Monoclinic NaBe4As2P from first principles

This crystal was modelled from RbZn4P3 (R-3m; itself a constructed crystal) by replacing Zn by Be, then replacing 66.7% of the P by As in an ordered pattern, then replacing Rb by Na.

How was it computed?
Structure relaxed by HSE06 in the program VASP. Relaxed separately: r2SCAN (VASP).

Computing times, on virtual CPUs of a shared Intel Xeon server
Method | k-points | One run
HSE06 (VASP) | 5×5×2 | 3.8 min on 6 CPUs
r2SCAN (VASP) | 9×9×3 | 3 min on 1 CPU
TM (VASP) | 9×9×3 | 25 min on 1 CPU
One run is the wall time to compute the 8-atom cell from scratch, at fixed geometry with those k-points, plus any analysis of its bands, orbitals and charges, which differs between methods. Semilocal runs correct the energies, forces and stresses of HSE06 (VASP) for a coarse k-mesh, and a single run's time leaves them out.

To within 0.02 Å, the relaxed crystal has the higher symmetry R-3m. In a test of crystals so near a higher symmetry, about one in twenty had stopped over 1 meV per atom short of its minimum. The formation energy's elemental references include orthorhombic P. The HSE06 k-mesh is coarse, which can put its gap about 0.05 eV off.

Where are the atoms?
The crystal is monoclinic (C2/m). Its primitive cell in JSON:
{"lattice_angstrom": [[1.8561, 3.2149, -0.0001], [3.7122, -0.0001, -0.0001], [-1.8579, -1.0727, -10.2514]], "species": ["P", "As", "As", "Be", "Be", "Be", "Be", "Na"], "fractional": [[0.5, 0.5, 0.5], [0.7342, 0.7342, 0.2026], [0.2658, 0.2658, 0.7974], [0.8044, 0.8044, 0.413], [0.1956, 0.1956, 0.587], [0.5796, 0.5796, 0.7388], [0.4204, 0.4204, 0.2612], [0.0, 0.0, 0.0]]}

What does the calculation predict?
Band gap (eV): HSE06 gives 0.67, r2SCAN gives 0.38
Formation energy (eV/atom): HSE06 gives −0.323, r2SCAN gives −0.336
Volume per atom (Å³): HSE06 gives 15.29, r2SCAN gives 15.37

In HSE06 the valence edge is mainly As p and Be p. TM typically makes a semiconductor's gap 1.0 eV too narrow. TM in the program VASP disagrees on the band gap, giving 0.00 eV. PBEsol in the program Quantum ESPRESSO disagrees on the band gap, giving 0.00 eV.

What is known of its stability?
At 0 K, the machine-learned potential SevenNet-0 finds no imaginary vibration in a supercell of 32 atoms.